Relaxed structures: P4/nmm SrHBr(001) on Fm-3m KCl(100)

1 cell of SrHBr(001) on 1 of KCl(100), with [010] along [011]; the film is strained by +4.7% and +4.7% in the plane and −5.0% along its normal. The learned potential PET-MAD placed the film on the substrate, for up to three pairs of terminations. DFT then relaxed up to 6 Å on each side of the interface, with the rest of the substrate held and the rest of the film rigid, and the same atoms of each slab alone.

The interface (6 Br, 6 Cl, 6 H, 6 K and 6 Sr atoms), relaxed in r2SCAN+rVV10:
30
Lattice="4.4126 0 0 0 4.4126 0 0 0 50.4" pbc="T T F"
Cl 4.41 0.002 6.728
K 2.205 2.208 6.753
K 0.007 0.005 9.846
Cl 2.209 2.209 9.846
Cl 0 0 12.97
K 2.206 2.206 12.97
K 0 0 16.09
Cl 2.206 2.206 16.09
Cl 4.406 0.007 19.168
K 2.199 2.213 19.23
K 4.383 0.031 22.198
Cl 2.176 2.236 22.46
Br 4.368 0.029 25.281
Sr 2.162 2.236 26.286
H 2.161 0.03 27.571
H 4.367 2.236 27.571
Sr 4.367 0.03 28.818
Br 2.161 2.236 29.928
Br 4.364 0.028 32.053
Sr 2.159 2.234 33.151
H 2.158 0.029 34.43
H 4.367 2.234 34.429
Sr 4.366 0.029 35.708
Br 2.161 2.236 36.806
Br 4.364 0.028 38.931
Sr 2.152 2.238 40.041
H 2.153 0.033 41.293
H 4.361 2.238 41.292
Sr 4.362 0.033 42.539
Br 2.154 2.239 43.722

The strained slab of P4/nmm SrHBr(001) alone (6 Br, 6 H and 6 Sr atoms), relaxed in r2SCAN+rVV10:
18
Lattice="4.4126 0 0 0 4.4126 0 0 0 32" pbc="T T F"
Br 4.361 0.017 6.71
Sr 2.159 2.229 7.893
H 2.156 0.021 9.136
H 4.362 2.229 9.135
Sr 4.362 0.022 10.386
Br 2.155 2.232 11.496
Br 4.359 0.024 13.621
Sr 2.154 2.23 14.719
H 2.153 0.025 15.998
H 4.362 2.23 15.997
Sr 4.361 0.024 17.276
Br 2.155 2.232 18.374
Br 4.359 0.024 20.499
Sr 2.146 2.234 21.608
H 2.147 0.029 22.861
H 4.355 2.234 22.86
Sr 4.356 0.029 24.107
Br 2.148 2.235 25.29
